Relaxed point defects in CaBi2O6 (P-31m)

Each is one defect in a periodic cell, named by the atoms that it adds and removes. Nearby atoms may have rearranged, and its site needn't be the most stable one. Unless it was free, the lattice is the bulk crystal's, which may come from another functional.

One interstitial Cu atom (Bi12Ca6CuO36, net moment 1 μB), relaxed in r2SCAN with the lattice free:
55
Lattice="-8.2842 -4.7829 0 8.2842 -4.7829 -0.0001 -16.5683 -0.0001 10.2807" pbc="T T T"
Ca -2.852 -4.664 0.06
Ca 2.885 -4.747 0.06
Ca -0.055 -0.108 0.06
Cu -0.007 -6.362 1.223
O -1.004 -7.905 1.275
O -3.748 -6.478 1.331
O 1.827 -6.453 1.275
O -6.321 -4.76 1.331
O -0.845 -4.727 1.275
O 1.763 -3.064 1.331
O 4.788 -4.762 1.449
O -3.79 -3.008 1.449
O -1.02 -1.749 1.449
Bi -2.662 -7.891 2.514
Bi -5.53 -6.362 2.455
Bi -0.004 -3.298 2.514
Bi -5.64 -3.113 2.514
Bi -2.769 -1.579 2.62
O -4.476 -7.764 3.636
O -7.271 -6.573 3.636
O -4.842 -4.748 3.636
O -10.258 -4.736 3.749
O -1.759 -3.08 3.749
O -4.574 -1.703 3.749
O -1.934 -6.361 3.755
O 0.956 -4.693 3.755
O -7.328 -3.248 3.755
Bi -8.291 -1.579 4.66
Ca -8.218 -5.063 5.055
Ca -3.061 -4.684 5.055
Ca -13.595 -4.556 5.055
O -12.086 -7.799 6.549
O -9.291 -6.538 6.549
O -11.781 -4.748 6.549
O -14.883 -6.478 6.643
O -17.321 -4.837 6.643
O -6.286 -4.771 6.563
O -14.814 -3.029 6.563
O -9.239 -2.987 6.643
O -12.058 -1.719 6.563
Bi -13.824 -7.957 7.736
Bi -11.053 -6.362 7.7
Bi -16.57 -3.181 7.736
Bi -11.048 -3.164 7.736
Bi -13.814 -1.579 7.736
Bi -16.576 -6.362 7.979
O -12.81 -6.488 8.859
O -21.324 -4.762 8.866
O -10.283 -4.777 8.859
O -18.349 -3.038 8.859
O -12.815 -3.05 8.866
O -15.587 -1.708 8.866
O -15.569 -7.877 8.971
O -18.391 -6.476 8.971
O -15.767 -4.733 8.971
